Relaxed structures: Zn0.25Cd0.75Se/Cd0.625Mg0.375S0.6875Se0.3125 on InP(001)

Each layer is strained to the substrate's lattice, and an alloy is one quasirandom cell.

Bulk Cd0.625Mg0.375S0.6875Se0.3125, strained in its (001) plane (10 Cd, 6 Mg, 11 S and 5 Se atoms), relaxed in r2SCAN+rVV10:
32
Lattice="8.3226 0 0 0 8.3226 0 0 0 11.6515" pbc="T T T"
Cd 4.165 0.019 0.748
Mg 8.322 4.175 0.74
Mg 8.321 8.317 0.703
Mg 4.16 4.104 0.797
S 2.013 0.015 2.123
S 6.312 0.013 2.116
S 2.07 4.136 2.068
S 6.249 4.136 2.065
Cd 2.11 6.218 3.53
Cd 6.205 6.224 3.513
Cd 2.056 2.096 3.603
Cd 6.258 2.088 3.584
S 4.167 2.1 5.039
S 4.166 6.223 5.018
S 8.309 2.156 5.09
Se 8.31 6.167 5.081
Cd 8.315 0.056 6.502
Cd 4.221 4.171 6.543
Cd 4.163 8.314 6.464
Mg 8.258 4.095 6.572
Se 2.029 4.21 8.022
S 6.302 4.211 8.035
Se 2.086 8.298 8.086
Se 6.232 8.298 8.096
Mg 6.342 6.176 9.521
Cd 2.064 2.115 9.611
Cd 6.253 2.165 9.561
Mg 2.011 6.236 9.578
Se 4.186 6.157 10.922
S 4.172 2.145 11.018
S 8.321 6.231 10.997
S 8.306 2.097 11.08

A superlattice of the two layers (32 Cd, 9 Mg, 18 S, 30 Se and 7 Zn atoms), relaxed in r2SCAN:
96
Lattice="8.3226 0 0 0 8.3226 0 0 0 35.9249" pbc="T T T"
Cd 4.081 4.153 0.702
Cd 4.102 8.321 0.725
Zn 0.065 0.049 0.806
Cd 0.06 4.095 0.794
Se 6.331 0.001 2.146
Se 6.205 4.169 2.241
Se 1.998 0.005 2.363
Se 2.1 4.158 2.462
Zn 2.062 2.058 3.782
Cd 6.224 2.055 3.783
Zn 2.056 6.264 3.786
Cd 6.241 6.276 3.808
Se 0.096 2.082 5.241
Se 4.034 2.07 5.246
Se 0.113 6.243 5.282
Se 4.028 6.25 5.267
Cd 0.057 0.021 6.877
Cd 4.092 0.013 6.888
Cd 0.05 4.142 6.886
Cd 4.085 4.146 6.891
Se 6.241 0.001 8.409
Se 6.24 4.166 8.437
Se 2.07 0.107 8.573
Se 2.056 4.041 8.601
Cd 2.064 6.249 10.045
Zn 2.056 2.054 10.064
Cd 6.269 2.068 10.057
Cd 6.281 6.262 10.054
Se 4.044 2.08 11.495
Se 0.122 1.969 11.593
Se 4.162 6.24 11.612
Se 0.024 6.36 11.704
Zn 0.08 0.03 13.146
Cd 0.071 4.134 13.121
Cd 4.091 0.034 13.168
Cd 4.067 4.125 13.164
Se 6.364 0.037 14.517
Se 6.245 4.152 14.622
Se 1.969 0.009 14.766
Se 2.051 4.161 14.868
Cd 6.282 6.288 16.149
Zn 2.038 2.06 16.188
Cd 6.293 2.06 16.196
Zn 2.041 6.269 16.188
Se 4.054 2.117 17.594
Se 4.061 6.22 17.599
Se 0.117 2.074 17.722
Se 0.102 6.264 17.706
Mg 4.123 4.16 19.136
Mg 0.044 0.005 19.219
Cd 4.112 0.015 19.17
Mg 0.037 4.171 19.186
S 6.223 4.15 20.433
S 6.285 0.026 20.528
S 2.099 4.151 20.528
S 2.029 0.024 20.648
Cd 6.199 6.225 21.935
Cd 6.242 2.114 22.005
Cd 2.118 6.211 22.027
Cd 2.077 2.128 22.092
S 4.188 2.11 23.522
S 8.291 2.16 23.539
S 4.189 6.23 23.493
Se 8.288 6.166 23.541
Cd 8.314 0.06 24.978
Mg 8.246 4.09 25.033
Cd 4.223 4.183 25.03
Cd 4.17 8.319 24.955
Se 2.017 4.203 26.495
S 6.308 4.202 26.515
Se 2.085 8.29 26.581
Se 6.238 8.289 26.594
Mg 6.33 6.15 28.008
Cd 2.072 2.118 28.113
Cd 6.258 2.165 28.057
Mg 2.005 6.213 28.074
Se 4.186 6.127 29.426
S 4.183 2.17 29.532
S 8.307 6.21 29.482
S 8.306 2.099 29.583
Mg 8.301 8.298 30.833
Cd 4.195 0.014 30.876
Mg 8.313 4.172 30.906
Mg 4.181 4.106 31.009
S 2.013 0.002 32.199
S 2.054 4.133 32.246
S 6.322 0.001 32.279
S 6.28 4.134 32.305
Cd 2.029 2.042 33.726
Cd 2.096 6.251 33.663
Cd 6.304 2.049 33.809
Cd 6.241 6.244 33.751
S 4.134 2.07 35.16
S 4.133 6.241 35.169
S 0.044 1.951 35.33
Se 0.046 6.342 35.318
